Relaxed structures from a DFT study of interstitial H at the Si core of the basal 30° Shockley partial in SiC (P63mc)

They can include metastable forms and reference structures, such as a clean host or a free molecule. Learned potentials proposed many of the starting structures, and made any amorphous part.

The defect in the dipole's cell (C448HSi448, charge -1), relaxed in r2SCAN:
897
Lattice="19.1785 -20.1684 -0.681 18.2296 20.1684 0.7312 0 0 12.3107" pbc="T T T"
Si 11.869 0.264 0.047
Si 20.825 -2.199 0.137
C 15.395 -0.33 0.088
C 17.27 -17.957 0.189
Si 20.834 -17.333 0.194
C 20.887 -15.443 0.248
C 20.899 -5.353 0.248
Si 19.11 -4.727 0.233
C 19.054 -2.833 0.161
C 24.469 -2.783 0.198
Si 15.493 -2.219 0.195
C 15.553 -15.433 0.282
Si 19.113 -14.809 0.258
C 19.141 -12.913 0.29
C 24.502 -12.929 0.316
Si 15.585 -12.288 0.323
Si 20.926 -12.289 0.292
C 15.593 -10.403 0.325
C 20.933 -10.398 0.305
Si 17.37 -9.771 0.303
Si 22.715 -9.761 0.327
C 17.363 -7.879 0.287
C 22.707 -7.862 0.323
Si 15.584 -7.261 0.3
Si 20.921 -7.242 0.288
C 15.563 -5.375 0.273
Si 13.783 -4.756 0.312
Si 24.488 -4.674 0.29
C 13.743 -2.863 0.277
Si 10.25 -2.319 0.337
Si 26.333 -2.065 0.255
C 13.807 -12.902 0.361
C 10.257 -10.391 0.425
C 26.288 -10.408 0.388
Si 12.037 -9.775 0.374
C 12.033 -7.892 0.356
Si 10.253 -7.286 0.417
Si 26.284 -7.212 0.399
C 10.25 -5.414 0.421
C 26.282 -5.312 0.373
Si 28.071 -9.769 0.455
C 28.067 -7.862 0.482
Si 8.479 -4.786 0.495
Si 29.883 -4.693 0.55
C 8.487 -2.907 0.535
C 31.668 -5.35 0.6
C 29.929 -2.8 0.607
Si 4.997 -2.223 0.65
H 27.803 -1.193 0.64
Si 8.667 0.247 0.592
C 3.219 -2.845 0.665
Si 31.738 -2.189 0.692
C 5.073 -0.328 0.748
C 31.88 -0.295 0.832
Si 3.324 0.311 0.776
Si 35.419 0.32 0.835
Si 30.135 0.352 0.89
C 3.425 2.202 0.873
Si 7.05 2.786 0.938
C 8.848 2.113 0.99
C 30.207 2.249 1.016
Si 33.738 2.845 0.956
C 7.09 4.683 0.997
Si 5.303 5.337 0.965
Si 7.112 7.859 1.043
Si 28.472 2.952 1.123
Si 10.698 5.296 1.124
Si 32.017 5.375 1.064
C 10.69 7.209 1.126
C 28.49 4.82 1.157
Si 26.712 5.414 1.234
C 26.709 7.296 1.229
Si 12.473 7.852 1.207
Si 28.488 7.902 1.169
C 12.465 9.751 1.218
Si 24.927 10.398 1.226
C 24.928 12.28 1.222
C 24.997 2.261 1.311
C 12.498 4.682 1.26
C 23.182 4.755 1.319
Si 16.078 5.349 1.328
Si 21.406 5.372 1.341
C 16.052 7.245 1.284
C 21.384 7.265 1.308
Si 17.828 7.876 1.304
Si 23.155 7.895 1.282
C 17.818 9.765 1.293
C 23.149 9.776 1.264
Si 14.247 10.39 1.263
Si 19.596 10.399 1.292
C 14.252 12.29 1.283
C 19.603 12.292 1.299
Si 12.469 12.926 1.251
Si 17.826 12.915 1.309
Si 23.158 12.908 1.269
C 17.851 14.805 1.34
C 23.173 14.791 1.3
Si 16.077 15.439 1.339
Si 21.409 15.43 1.337
Si 25.075 0.36 1.415
C 14.341 2.189 1.423
C 19.706 2.216 1.427
Si 12.525 2.785 1.355
Si 17.92 2.836 1.427
Si 23.227 2.865 1.368
C 17.866 4.726 1.358
C 16.131 17.334 1.4
Si 17.919 17.964 1.417
C 23.34 -0.294 1.526
Si 19.809 0.32 1.535
C 18.003 19.859 1.494
C 18.059 -0.321 1.576
Si 14.454 0.298 1.601
C 19.931 -17.96 1.718
Si 18.166 -17.329 1.736
C 16.395 -2.846 1.734
C 21.735 -2.821 1.699
Si 18.154 -2.21 1.688
Si 23.52 -2.182 1.685
C 12.663 -0.352 1.695
C 18.216 -15.439 1.791
Si 16.446 -14.805 1.82
Si 21.792 -14.816 1.797
C 21.819 -12.917 1.829
Si 18.252 -12.289 1.834
C 18.261 -10.401 1.84
Si 20.04 -9.767 1.841
C 14.695 -7.88 1.848
C 20.032 -7.872 1.828
Si 18.25 -7.252 1.819
C 18.227 -5.364 1.783
C 23.584 -5.336 1.826
Si 16.444 -4.739 1.794
Si 21.789 -4.715 1.78
Si 12.829 -2.235 1.808
C 16.472 -12.912 1.852
Si 12.924 -12.276 1.911
Si 23.606 -12.295 1.852
C 12.928 -10.397 1.905
C 23.609 -10.4 1.872
Si 14.703 -9.771 1.866
Si 25.393 -9.763 1.918
C 25.387 -7.856 1.928
Si 12.914 -7.266 1.883
Si 23.6 -7.228 1.866
C 12.895 -5.379 1.868
Si 11.114 -4.759 1.944
Si 27.178 -4.7 1.943
C 27.183 -2.837 1.9
Si 9.365 -9.776 1.973
C 9.362 -7.899 1.961
Si 7.589 -7.277 2.021
Si 28.967 -7.23 2.04
C 7.598 -5.401 2.045
C 11.068 -2.832 1.951
C 28.976 -5.336 2.061
Si 5.838 -4.751 2.105
Si 7.665 -2.26 2.117
Si 29.005 -2.159 2.131
Si 32.576 -4.721 2.161
C 5.876 -2.857 2.163
C 32.629 -2.825 2.227
Si 2.346 -2.209 2.215
C 7.826 -0.368 2.195
Si 34.425 -2.201 2.265
C 2.42 -0.314 2.293
Si 0.666 0.318 2.314
Si 6.025 0.286 2.277
Si 27.632 0.545 2.328
C 29.273 -0.293 2.45
C 34.521 -0.305 2.363
Si 32.758 0.328 2.396
C 6.125 2.173 2.445
Si 4.343 2.819 2.429
C 32.846 2.22 2.491
C 4.394 4.711 2.488
Si 9.781 2.726 2.62
Si 31.09 2.862 2.557
C 9.791 4.644 2.627
C 31.127 4.753 2.609
Si 8.001 5.308 2.561
C 8.008 7.219 2.587
C 27.619 2.366 2.702
Si 29.368 5.413 2.687
C 29.377 7.294 2.699
Si 9.793 7.848 2.655
C 9.787 9.751 2.683
Si 11.57 10.39 2.748
Si 25.855 2.915 2.818
C 25.829 4.792 2.794
Si 13.396 5.328 2.801
Si 24.057 5.395 2.841
C 13.375 7.229 2.762
C 24.044 7.282 2.819
Si 15.154 7.866 2.812
Si 20.494 7.883 2.845
Si 25.819 7.901 2.774
C 15.144 9.758 2.808
C 20.486 9.77 2.829
C 25.816 9.777 2.757
Si 16.925 10.394 2.829
Si 22.262 10.401 2.808
C 11.571 12.294 2.776
C 16.931 12.291 2.843
C 22.267 12.29 2.81
Si 15.15 12.916 2.832
Si 20.494 12.914 2.839
C 11.607 2.134 2.897
C 22.356 2.23 2.927
C 15.191 4.713 2.868
C 20.527 4.736 2.892
Si 18.747 5.36 2.89
C 18.721 7.255 2.85
C 15.176 14.808 2.863
C 20.516 14.801 2.87
Si 18.747 15.436 2.888
C 18.794 17.329 2.945
C 26.056 -0.269 2.972
Si 22.449 0.332 3.043
C 17.038 2.206 2.975
Si 15.241 2.823 2.951
Si 20.579 2.846 2.951
C 15.404 -0.335 3.132
C 20.699 -0.311 3.094
Si 17.152 0.31 3.089
C 19.052 -2.833 3.242
Si 20.82 -2.199 3.215
C 17.271 -17.956 3.265
Si 20.836 -17.334 3.269
C 20.888 -15.443 3.325
Si 19.113 -14.809 3.335
C 15.564 -5.375 3.348
C 20.897 -5.354 3.326
Si 19.108 -4.728 3.311
C 13.744 -2.867 3.333
C 24.44 -2.798 3.277
Si 15.494 -2.223 3.259
Si 26.233 -2.148 3.3
Si 11.793 0.254 3.296
C 15.554 -15.433 3.358
C 13.808 -12.901 3.438
C 19.142 -12.913 3.367
C 24.499 -12.926 3.393
Si 15.586 -12.287 3.398
Si 20.926 -12.29 3.369
C 15.593 -10.402 3.399
C 20.932 -10.399 3.382
Si 17.37 -9.771 3.38
Si 22.715 -9.764 3.405
C 12.034 -7.892 3.433
C 17.363 -7.879 3.363
C 22.706 -7.864 3.401
Si 15.584 -7.261 3.377
Si 20.921 -7.243 3.366
Si 13.785 -4.758 3.385
Si 24.478 -4.699 3.367
C 10.257 -10.389 3.503
C 26.287 -10.409 3.467
Si 12.037 -9.775 3.45
Si 28.071 -9.772 3.533
Si 10.253 -7.288 3.485
Si 26.279 -7.229 3.486
C 10.248 -5.416 3.492
C 26.271 -5.34 3.466
C 28.067 -7.866 3.561
Si 8.476 -4.792 3.584
Si 29.888 -4.698 3.629
C 8.474 -2.918 3.646
Si 10.229 -2.317 3.598
C 31.671 -5.353 3.678
C 3.22 -2.845 3.737
C 29.932 -2.804 3.69
Si 4.999 -2.222 3.719
Si 31.737 -2.189 3.772
C 5.083 -0.328 3.792
Si 3.328 0.311 3.833
Si 8.594 0.261 3.841
C 31.86 -0.293 3.928
Si 35.421 0.321 3.912
C 3.428 2.201 3.947
Si 30.097 0.351 3.992
Si 7.036 2.802 4.023
Si 33.738 2.846 4.032
Si 5.299 5.342 4.043
C 8.812 2.137 4.086
C 30.207 2.243 4.102
C 7.082 4.693 4.076
Si 32.018 5.375 4.141
Si 7.111 7.858 4.121
C 10.218 -0.508 4.16
Si 28.473 2.925 4.221
C 28.488 4.804 4.241
Si 10.7 5.296 4.198
C 10.691 7.209 4.203
Si 28.488 7.905 4.247
C 12.503 4.687 4.331
Si 26.714 5.413 4.314
C 26.71 7.295 4.307
Si 12.473 7.851 4.285
C 12.465 9.75 4.297
C 23.15 9.776 4.342
Si 14.248 10.39 4.341
Si 24.927 10.399 4.303
C 24.929 12.282 4.299
Si 12.47 12.923 4.328
Si 23.158 12.908 4.344
C 25 2.256 4.382
Si 12.538 2.795 4.426
Si 23.227 2.861 4.442
C 17.864 4.725 4.436
C 23.183 4.753 4.396
Si 16.077 5.348 4.406
Si 21.407 5.371 4.418
C 16.052 7.244 4.362
C 21.384 7.265 4.386
Si 17.828 7.875 4.382
Si 23.155 7.895 4.359
C 17.817 9.765 4.37
Si 19.596 10.398 4.37
C 14.253 12.289 4.361
C 19.603 12.292 4.377
Si 17.826 12.915 4.386
C 17.852 14.804 4.418
C 23.174 14.792 4.373
Si 16.078 15.438 4.417
Si 21.409 15.431 4.412
Si 25.119 0.358 4.483
C 14.357 2.19 4.495
C 19.703 2.215 4.506
Si 17.917 2.834 4.505
C 16.132 17.333 4.476
Si 17.92 17.963 4.494
C 23.363 -0.291 4.585
Si 19.799 0.319 4.614
C 18.004 19.859 4.572
C 18.041 -0.32 4.656
Si 14.538 0.297 4.663
C 19.935 -17.961 4.795
Si 18.167 -17.33 4.813
C 16.384 -2.842 4.812
C 21.731 -2.821 4.777
Si 18.146 -2.209 4.766
Si 23.506 -2.177 4.768
C 12.848 -0.367 4.751
C 18.217 -15.439 4.868
Si 16.447 -14.804 4.897
Si 21.789 -14.812 4.875
C 16.472 -12.91 4.93
C 21.817 -12.916 4.907
Si 18.252 -12.289 4.911
Si 23.605 -12.296 4.931
C 18.26 -10.401 4.918
Si 14.708 -9.776 4.944
Si 20.039 -9.767 4.918
C 14.706 -7.892 4.925
C 20.03 -7.872 4.906
Si 18.248 -7.251 4.897
Si 23.598 -7.233 4.946
C 12.928 -5.418 4.945
C 18.223 -5.363 4.861
C 23.579 -5.34 4.906
Si 16.439 -4.737 4.873
Si 21.785 -4.717 4.859
C 27.195 -2.742 4.919
Si 12.875 -2.262 4.882
Si 12.925 -12.273 4.987
C 12.929 -10.394 4.982
C 23.608 -10.401 4.952
Si 25.392 -9.766 5
C 9.365 -7.891 5.04
C 25.384 -7.862 5.013
Si 12.931 -7.286 4.961
Si 11.155 -4.838 5.018
Si 27.185 -4.668 4.995
C 11.168 -3.009 5.02
Si 9.366 -9.772 5.051
Si 7.588 -7.279 5.1
Si 28.964 -7.227 5.117
C 7.59 -5.406 5.125
C 28.973 -5.327 5.137
Si 5.828 -4.757 5.183
Si 32.579 -4.722 5.238
C 5.843 -2.87 5.243
Si 7.602 -2.252 5.199
Si 29.021 -2.152 5.22
C 32.636 -2.828 5.302
Si 2.353 -2.209 5.293
Si 34.43 -2.201 5.341
C 7.614 -0.359 5.295
C 2.439 -0.314 5.369
C 34.529 -0.306 5.437
Si 0.675 0.317 5.391
Si 5.928 0.302 5.368
C 29.162 -0.263 5.507
Si 32.772 0.33 5.464
C 6.101 2.187 5.525
Si 4.333 2.831 5.509
C 32.851 2.223 5.567
Si 31.096 2.865 5.631
C 4.388 4.719 5.566
Si 8.003 5.309 5.638
Si 9.8 2.739 5.688
C 9.797 4.651 5.704
C 31.13 4.755 5.685
C 8.008 7.219 5.665
Si 9.793 7.847 5.734
C 27.592 2.372 5.773
Si 29.373 5.42 5.758
C 13.374 7.227 5.841
C 29.379 7.299 5.774
C 9.788 9.75 5.762
C 25.816 9.78 5.834
Si 11.569 10.391 5.826
C 10.245 -0.516 5.9
Si 25.838 2.924 5.892
C 15.19 4.712 5.949
C 25.823 4.797 5.872
Si 13.394 5.325 5.882
Si 24.053 5.398 5.919
C 18.721 7.255 5.927
C 24.043 7.284 5.896
Si 15.154 7.865 5.89
Si 20.495 7.884 5.923
Si 25.819 7.903 5.851
C 15.143 9.757 5.886
C 20.486 9.77 5.907
Si 16.925 10.394 5.907
Si 22.263 10.402 5.886
C 11.57 12.297 5.853
C 16.931 12.29 5.921
C 22.268 12.292 5.888
Si 15.151 12.915 5.909
Si 20.495 12.915 5.916
C 15.178 14.806 5.941
C 20.518 14.802 5.947
C 25.948 -0.287 6.041
C 11.638 2.153 5.957
C 22.36 2.229 6.003
Si 15.237 2.822 6.031
Si 20.58 2.845 6.028
C 20.529 4.736 5.969
Si 18.748 5.36 5.967
Si 18.748 15.436 5.965
C 18.798 17.331 6.022
Si 22.461 0.333 6.111
Si 27.59 0.551 6.137
C 17.035 2.206 6.057
C 15.395 -0.33 6.243
C 20.707 -0.311 6.166
Si 11.869 0.264 6.203
Si 17.146 0.311 6.187
C 17.272 -17.956 6.342
Si 20.834 -17.333 6.349
C 19.051 -2.833 6.317
Si 20.819 -2.199 6.293
C 15.555 -15.431 6.435
C 20.887 -15.443 6.404
Si 19.113 -14.809 6.413
C 19.141 -12.913 6.445
Si 20.925 -12.29 6.448
C 17.363 -7.878 6.442
Si 20.919 -7.243 6.445
C 15.563 -5.375 6.429
C 20.896 -5.353 6.404
Si 19.107 -4.728 6.389
Si 24.474 -4.696 6.444
C 13.743 -2.863 6.432
C 24.431 -2.801 6.35
Si 15.493 -2.219 6.35
Si 26.211 -2.139 6.368
C 13.808 -12.899 6.515
C 24.502 -12.929 6.472
Si 15.586 -12.286 6.478
C 15.594 -10.402 6.48
C 20.932 -10.399 6.461
C 26.288 -10.409 6.546
Si 12.037 -9.774 6.53
Si 17.37 -9.771 6.458
Si 22.714 -9.763 6.484
C 12.034 -7.892 6.512
C 22.705 -7.863 6.481
Si 15.584 -7.26 6.455
C 26.279 -5.304 6.53
Si 13.783 -4.756 6.468
Si 10.25 -2.319 6.493
C 10.258 -10.39 6.581
Si 28.071 -9.769 6.611
C 28.066 -7.859 6.639
Si 10.253 -7.286 6.572
Si 26.283 -7.214 6.558
C 10.249 -5.414 6.577
Si 8.479 -4.786 6.651
Si 29.892 -4.696 6.704
C 8.486 -2.907 6.691
Si 8.667 0.247 6.747
C 31.672 -5.351 6.755
C 3.219 -2.845 6.821
C 29.939 -2.8 6.762
Si 4.997 -2.223 6.805
Si 31.751 -2.191 6.844
C 5.073 -0.328 6.904
Si 3.324 0.311 6.932
C 31.883 -0.295 6.985
Si 35.423 0.321 6.988
C 3.425 2.201 7.028
Si 30.143 0.345 7.053
C 8.848 2.113 7.145
Si 7.05 2.786 7.094
Si 33.741 2.847 7.11
Si 5.303 5.337 7.121
C 30.206 2.247 7.17
C 7.09 4.683 7.152
Si 32.019 5.379 7.217
Si 7.112 7.858 7.199
Si 28.48 2.97 7.292
C 28.493 4.829 7.313
Si 10.698 5.296 7.279
C 10.69 7.209 7.282
Si 28.489 7.904 7.325
C 12.498 4.682 7.415
Si 26.712 5.419 7.391
C 16.052 7.245 7.44
C 26.71 7.299 7.383
Si 12.473 7.853 7.363
Si 23.155 7.896 7.438
C 12.465 9.752 7.374
C 17.818 9.765 7.448
C 23.149 9.777 7.42
Si 14.248 10.39 7.419
Si 19.596 10.399 7.447
Si 24.927 10.398 7.381
C 14.253 12.29 7.439
C 24.928 12.28 7.378
Si 12.47 12.924 7.406
Si 23.158 12.908 7.424
C 24.997 2.253 7.463
Si 12.525 2.785 7.51
Si 23.224 2.863 7.523
C 17.865 4.726 7.513
C 23.182 4.754 7.474
Si 16.078 5.349 7.483
Si 21.406 5.372 7.496
C 21.384 7.265 7.464
Si 17.828 7.876 7.46
C 19.603 12.292 7.455
Si 17.826 12.915 7.464
C 17.852 14.805 7.495
C 23.173 14.791 7.456
Si 16.078 15.439 7.494
Si 21.409 15.43 7.492
Si 25.076 0.351 7.588
C 14.341 2.189 7.578
C 19.705 2.216 7.581
Si 17.919 2.836 7.582
C 16.133 17.334 7.554
Si 17.92 17.964 7.571
C 18.005 19.859 7.648
C 18.057 -0.321 7.73
C 23.341 -0.296 7.679
Si 19.806 0.32 7.689
Si 18.153 -2.21 7.845
Si 14.453 0.298 7.757
C 19.931 -17.96 7.874
Si 18.166 -17.329 7.891
C 18.216 -15.439 7.946
C 18.226 -5.364 7.94
Si 21.784 -4.716 7.938
C 16.394 -2.846 7.889
C 21.73 -2.822 7.856
Si 23.505 -2.18 7.854
C 12.663 -0.352 7.85
Si 16.446 -14.805 7.975
Si 21.792 -14.815 7.952
C 16.472 -12.911 8.008
C 21.819 -12.917 7.984
Si 18.252 -12.289 7.989
Si 23.607 -12.294 8.008
C 18.261 -10.401 7.996
C 23.61 -10.398 8.029
Si 14.703 -9.771 8.022
Si 20.04 -9.767 7.997
C 14.695 -7.88 8.003
C 20.031 -7.871 7.985
Si 12.914 -7.266 8.039
Si 18.249 -7.252 7.975
Si 23.598 -7.228 8.025
C 12.895 -5.379 8.023
C 23.582 -5.335 7.985
Si 16.443 -4.739 7.95
C 27.207 -2.717 7.986
Si 12.829 -2.235 7.964
Si 12.924 -12.275 8.066
C 12.928 -10.396 8.06
Si 9.365 -9.775 8.129
Si 25.394 -9.76 8.075
C 9.362 -7.898 8.117
C 25.387 -7.851 8.085
Si 11.114 -4.759 8.099
Si 27.19 -4.65 8.074
C 11.068 -2.832 8.106
Si 7.589 -7.277 8.177
Si 28.964 -7.22 8.195
C 7.598 -5.401 8.2
C 28.975 -5.317 8.214
Si 5.838 -4.751 8.26
Si 32.578 -4.72 8.318
C 5.875 -2.857 8.319
Si 7.665 -2.26 8.272
Si 29.056 -2.155 8.309
C 32.634 -2.824 8.382
Si 2.346 -2.209 8.371
Si 34.429 -2.2 8.42
C 7.826 -0.368 8.351
C 2.42 -0.314 8.448
Si 6.025 0.286 8.432
C 34.529 -0.305 8.514
Si 0.666 0.318 8.47
Si 32.77 0.331 8.547
Si 27.636 0.55 8.502
C 29.283 -0.285 8.597
C 6.125 2.173 8.6
C 32.85 2.224 8.642
Si 4.343 2.819 8.585
C 4.394 4.712 8.643
Si 31.097 2.873 8.708
Si 8.001 5.308 8.716
C 8.009 7.218 8.743
Si 9.781 2.726 8.776
C 9.792 4.643 8.782
C 31.13 4.761 8.759
Si 29.371 5.418 8.846
Si 9.793 7.849 8.811
C 9.787 9.753 8.839
C 27.621 2.371 8.852
C 25.829 4.795 8.946
C 13.375 7.23 8.917
C 29.378 7.298 8.855
Si 25.819 7.902 8.93
C 25.816 9.777 8.912
Si 11.569 10.393 8.904
C 11.569 12.3 8.931
Si 25.852 2.92 8.972
C 15.191 4.713 9.023
C 20.526 4.737 9.047
Si 13.396 5.329 8.956
Si 18.746 5.361 9.045
Si 24.056 5.397 8.997
C 18.721 7.255 9.005
C 24.043 7.283 8.974
Si 15.154 7.866 8.967
Si 20.494 7.884 9
C 15.144 9.758 8.963
C 20.485 9.771 8.984
Si 16.925 10.394 8.985
Si 22.262 10.402 8.964
C 16.931 12.291 8.998
C 22.267 12.29 8.966
Si 15.151 12.916 8.987
Si 20.494 12.914 8.994
C 15.177 14.808 9.018
C 20.516 14.801 9.025
Si 18.747 15.436 9.043
C 26.05 -0.242 9.14
C 11.607 2.134 9.053
C 17.038 2.206 9.131
C 22.352 2.232 9.08
Si 15.241 2.823 9.106
Si 20.577 2.847 9.106
C 18.794 17.33 9.1
C 20.694 -0.311 9.245
Si 17.151 0.31 9.245
Si 22.441 0.334 9.198
C 15.404 -0.334 9.288
C 17.271 -17.956 9.421
Si 20.835 -17.334 9.425
C 19.052 -2.833 9.398
C 24.45 -2.784 9.425
Si 15.494 -2.223 9.415
Si 20.821 -2.198 9.376
C 15.554 -15.432 9.513
C 20.888 -15.443 9.481
Si 19.113 -14.809 9.491
C 19.142 -12.913 9.523
C 24.5 -12.925 9.549
Si 20.926 -12.289 9.525
C 20.933 -10.398 9.538
Si 17.37 -9.771 9.535
C 17.363 -7.879 9.518
Si 15.584 -7.261 9.533
Si 20.92 -7.242 9.523
C 15.564 -5.376 9.503
C 20.898 -5.352 9.484
Si 13.784 -4.758 9.54
Si 19.108 -4.727 9.468
Si 24.482 -4.684 9.522
C 13.743 -2.867 9.489
Si 26.24 -2.112 9.458
Si 11.793 0.254 9.451
C 13.808 -12.9 9.594
Si 15.586 -12.287 9.554
C 15.593 -10.402 9.555
C 26.288 -10.406 9.622
Si 12.037 -9.775 9.606
Si 22.715 -9.762 9.561
C 12.034 -7.892 9.589
C 22.706 -7.862 9.559
Si 10.253 -7.288 9.64
Si 26.285 -7.207 9.634
C 10.248 -5.416 9.647
C 26.283 -5.299 9.604
C 10.257 -10.389 9.659
Si 28.071 -9.767 9.688
C 28.067 -7.857 9.715
Si 8.476 -4.792 9.74
C 31.671 -5.35 9.833
Si 29.89 -4.688 9.79
C 8.474 -2.918 9.801
Si 10.229 -2.317 9.753
C 3.22 -2.845 9.892
C 29.937 -2.797 9.857
Si 4.998 -2.222 9.875
Si 31.742 -2.183 9.929
C 5.082 -0.328 9.947
Si 3.328 0.311 9.989
Si 8.594 0.261 9.997
C 31.88 -0.288 10.072
Si 35.422 0.321 10.068
Si 30.132 0.379 10.131
C 3.428 2.201 10.103
C 8.812 2.137 10.241
C 30.218 2.264 10.243
Si 7.036 2.802 10.179
Si 33.739 2.846 10.188
C 7.082 4.693 10.232
Si 5.299 5.342 10.199
C 10.218 -0.508 10.315
Si 32.019 5.377 10.296
Si 7.112 7.86 10.276
Si 28.472 2.918 10.385
C 28.488 4.802 10.394
Si 10.7 5.296 10.353
C 10.691 7.21 10.358
Si 12.473 7.853 10.44
Si 28.488 7.905 10.403
C 24.99 2.278 10.527
C 12.503 4.687 10.486
Si 26.714 5.411 10.471
C 16.052 7.245 10.518
C 21.383 7.267 10.541
C 26.71 7.295 10.462
Si 17.828 7.876 10.538
Si 23.155 7.895 10.515
C 12.465 9.752 10.452
C 17.817 9.765 10.526
C 23.15 9.777 10.497
Si 14.248 10.391 10.496
Si 19.596 10.399 10.525
Si 24.927 10.399 10.458
C 14.252 12.291 10.517
C 19.603 12.292 10.533
C 24.929 12.282 10.454
Si 12.47 12.926 10.485
Si 17.826 12.915 10.542
Si 23.158 12.908 10.5
C 23.174 14.792 10.529
Si 25.092 0.39 10.639
Si 12.538 2.795 10.582
Si 23.223 2.871 10.595
C 17.864 4.725 10.592
C 23.179 4.759 10.551
Si 16.077 5.348 10.562
Si 21.405 5.374 10.573
C 17.851 14.805 10.573
Si 16.078 15.439 10.573
Si 21.409 15.431 10.567
C 16.131 17.334 10.633
Si 17.919 17.964 10.65
C 23.348 -0.285 10.731
C 14.358 2.19 10.651
C 19.703 2.216 10.661
Si 17.917 2.835 10.661
C 18.004 19.859 10.728
C 18.041 -0.32 10.812
Si 14.538 0.297 10.819
Si 19.799 0.319 10.77
C 21.742 -2.817 10.932
Si 18.147 -2.209 10.923
Si 23.529 -2.169 10.938
C 12.848 -0.367 10.907
C 19.934 -17.961 10.951
Si 18.166 -17.33 10.969
C 18.216 -15.439 11.024
Si 21.789 -14.812 11.031
C 18.223 -5.363 11.017
Si 16.439 -4.737 11.028
Si 21.792 -4.711 11.015
C 16.384 -2.842 10.968
Si 12.875 -2.262 11.037
Si 16.446 -14.805 11.054
C 16.471 -12.911 11.086
C 21.817 -12.915 11.062
Si 12.924 -12.275 11.143
Si 18.252 -12.289 11.067
Si 23.606 -12.294 11.086
C 12.929 -10.396 11.138
C 18.26 -10.401 11.074
C 23.61 -10.398 11.106
Si 14.708 -9.777 11.099
Si 20.039 -9.767 11.074
C 14.706 -7.893 11.081
C 20.03 -7.871 11.062
Si 12.931 -7.287 11.116
Si 18.248 -7.251 11.053
Si 23.601 -7.224 11.101
C 12.928 -5.419 11.1
C 23.587 -5.33 11.061
C 27.204 -2.725 11.052
Si 9.366 -9.772 11.207
Si 25.394 -9.76 11.151
C 9.365 -7.891 11.195
C 25.388 -7.852 11.159
Si 11.155 -4.838 11.173
Si 27.187 -4.642 11.156
C 11.168 -3.009 11.176
Si 7.588 -7.279 11.256
Si 28.963 -7.221 11.273
C 7.59 -5.406 11.28
C 28.971 -5.321 11.291
Si 5.828 -4.757 11.338
Si 32.576 -4.72 11.395
C 5.843 -2.87 11.398
Si 7.602 -2.252 11.354
Si 2.353 -2.209 11.448
Si 29.008 -2.099 11.398
C 32.632 -2.825 11.46
Si 34.427 -2.2 11.499
C 7.614 -0.359 11.451
C 2.438 -0.314 11.524
Si 0.674 0.317 11.547
Si 5.928 0.302 11.524
C 34.53 -0.305 11.593
C 29.219 -0.217 11.609
Si 32.773 0.33 11.621
C 6.101 2.187 11.68
C 32.851 2.223 11.722
Si 4.333 2.831 11.665
C 4.388 4.719 11.721
Si 9.8 2.739 11.843
Si 31.096 2.867 11.785
C 31.129 4.757 11.841
Si 8.003 5.309 11.793
C 8.009 7.219 11.82
C 27.594 2.342 11.92
C 9.797 4.651 11.859
Si 29.37 5.416 11.914
C 29.378 7.296 11.93
Si 9.793 7.848 11.888
C 9.787 9.752 11.916
Si 25.85 2.913 12.043
C 25.824 4.794 12.027
Si 13.394 5.325 12.037
C 13.374 7.227 11.996
Si 15.154 7.865 12.045
Si 25.819 7.902 12.007
C 15.143 9.758 12.041
C 25.816 9.779 11.989
Si 11.569 10.394 11.981
Si 22.263 10.402 12.041
C 11.568 12.299 12.008
C 22.268 12.292 12.043
C 10.245 -0.516 12.055
C 11.638 2.153 12.112
C 15.19 4.712 12.104
C 20.528 4.737 12.124
Si 18.747 5.36 12.122
Si 24.055 5.397 12.074
C 18.721 7.255 12.083
C 24.043 7.284 12.052
Si 20.494 7.884 12.078
C 20.486 9.771 12.062
Si 16.924 10.394 12.062
C 16.931 12.291 12.076
Si 15.15 12.917 12.065
Si 20.495 12.915 12.072
C 15.176 14.808 12.096
C 20.517 14.802 12.103
Si 18.748 15.436 12.121
C 25.888 -0.239 12.165
C 17.035 2.206 12.213
C 22.36 2.233 12.159
Si 15.237 2.822 12.187
Si 20.581 2.846 12.183
C 18.797 17.331 12.178
C 20.706 -0.31 12.321
Si 17.147 0.311 12.343
Si 22.461 0.335 12.266
Si 27.596 0.466 12.31
